Relaxed crystal structures

CuNb3O8 (P21/c), relaxed in HSE06:
{"group": "P2_1/c", "cell": {"a": 7.575, "b": 5.041, "c": 15.449, "beta": 107.02}, "sites": [["Cu", "4e", 0.2193, 0.2396, 0.072], ["Nb", "4e", 0.0166, 0.7372, 0.1661], ["Nb", "4e", 0.2538, 0.7419, 0.4235], ["Nb", "4e", 0.4946, 0.2332, 0.3323], ["O", "4e", -0.0066, 0.0565, 0.1], ["O", "4e", 0.0817, 0.5871, 0.7828], ["O", "4e", 0.1456, 0.0607, 0.4473], ["O", "4e", 0.2338, 0.6093, 0.1554], ["O", "4e", 0.2845, 0.0825, 0.8455], ["O", "4e", 0.353, 0.6131, 0.5378], ["O", "4e", 0.4223, 0.065, 0.222], ["O", "4e", 0.4548, 0.5756, 0.8976]]}

Ge3SiO8 (Cmmm), relaxed in HSE06:
{"group": "Cmmm", "cell": {"a": 6.14, "b": 6.163, "c": 5.629}, "sites": [["Si", "2a", 0, 0, 0], ["Ge", "2d", 0, 0, 0.5], ["Ge", "4l", 0, 0.5, 0.2458], ["O", "4g", 0.2976, 0, 0], ["O", "4h", 0.3064, 0, 0.5], ["O", "8n", 0, 0.1895, 0.2386]]}

Ge3SiO8 (Cmmm), relaxed in HSEsol:
{"group": "Cmmm", "cell": {"a": 6.093, "b": 6.114, "c": 5.606}, "sites": [["Si", "2a", 0, 0, 0], ["Ge", "2d", 0, 0, 0.5], ["Ge", "4l", 0, 0.5, 0.2459], ["O", "4g", 0.2972, 0, 0], ["O", "4h", 0.306, 0, 0.5], ["O", "8n", 0, 0.1901, 0.2389]]}

Pt3HfO8 (P2/m), relaxed in HSE06:
{"group": "P2/m", "cell": {"a": 4.591, "b": 6.307, "c": 4.636, "beta": 89.87}, "sites": [["Hf", "1a", 0, 0, 0], ["Pt", "1b", 0, 0.5, 0], ["Pt", "2l", 0.5, 0.2536, 0.5], ["O", "2m", 0.3063, 0, 0.3243], ["O", "2n", 0.2947, 0.5, 0.3219], ["O", "4o", 0.7944, 0.2538, 0.1875]]}

Pt3SnO8 (R-3m), relaxed in HSE06:
{"group": "R-3m", "cell": {"a": 6.146, "c": 15.375}, "sites": [["Sn", "3a", 0, 0, 0], ["Pt", "9d", 0.5, 0, 0.5], ["O", "6c", 0, 0, 0.2282], ["O", "18h", 0.1439, -0.1439, 0.0929]]}

MnPt3O8 (R-3m), relaxed in HSE06:
{"group": "R-3m", "cell": {"a": 6.157, "c": 14.14}, "sites": [["Mn", "3a", 0, 0, 0], ["Pt", "9d", 0.5, 0, 0.5], ["O", "6c", 0, 0, 0.2335], ["O", "18h", 0.1383, -0.1383, 0.0848]]}

MnPd3O8 (R-3m), relaxed in HSE06:
{"group": "R-3m", "cell": {"a": 6.025, "c": 14.092}, "sites": [["Mn", "3a", 0, 0, 0], ["Pd", "9d", 0.5, 0, 0.5], ["O", "6c", 0, 0, 0.2352], ["O", "18h", 0.1413, -0.1413, 0.0846]]}

MnPt3O8 (P2/m), relaxed in HSE06:
{"group": "P2/m", "cell": {"a": 4.424, "b": 6.127, "c": 4.531, "beta": 89.82}, "sites": [["Mn", "1a", 0, 0, 0], ["Pt", "1b", 0, 0.5, 0], ["Pt", "2l", 0.5, 0.2469, 0.5], ["O", "2m", 0.2749, 0, 0.3241], ["O", "2n", 0.2757, 0.5, 0.3389], ["O", "4o", 0.7873, 0.2395, 0.1638]]}

MnPt3O8 (Pmc21), relaxed in HSE06:
{"group": "Pmc2_1", "cell": {"a": 6.089, "b": 4.622, "c": 9.353}, "sites": [["Mn", "2a", 0, 0.6726, 0.865], ["Pt", "2b", 0.5, 0.6728, 0.8648], ["Pt", "4c", 0.2475, 0.8259, 0.1328], ["O", "2a", 0, 0.9636, 0.0107], ["O", "2b", 0.5, 0.9792, 0.016], ["O", "2a", 0, 0.3386, 0.7446], ["O", "2b", 0.5, 0.3185, 0.7457], ["O", "4c", 0.2425, 0.5254, 0.9791], ["O", "4c", 0.2375, 0.832, 0.7637]]}

MnPt3O8 (P2/m), relaxed in HSE06:
{"group": "P2/m", "cell": {"a": 9.632, "b": 6.091, "c": 10.298, "beta": 91.57}, "sites": [["Mn", "2m", 0.1508, 0, 0.3385], ["Mn", "2m", 0.3289, 0, 0.8599], ["Pt", "2n", 0.1513, 0.5, 0.3401], ["Pt", "2n", 0.3311, 0.5, 0.8582], ["Pt", "4o", 0.1765, 0.2474, 0.6474], ["Pt", "4o", 0.3435, 0.2469, 0.1673], ["O", "2m", 0.0437, 0, 0.6453], ["O", "2m", 0.3105, 0, 0.6739], ["O", "2m", 0.3146, 0, 0.0439], ["O", "2m", 0.344, 0, 0.2947], ["O", "2n", 0.0494, 0.5, 0.6265], ["O", "2n", 0.3115, 0.5, 0.6634], ["O", "2n", 0.3202, 0.5, 0.0486], ["O", "2n", 0.3526, 0.5, 0.294], ["O", "4o", 0.1442, 0.2432, 0.2167], ["O", "4o", 0.176, 0.2362, 0.4538], ["O", "4o", 0.1997, 0.2439, 0.8409], ["O", "4o", 0.4537, 0.2363, 0.8646]]}
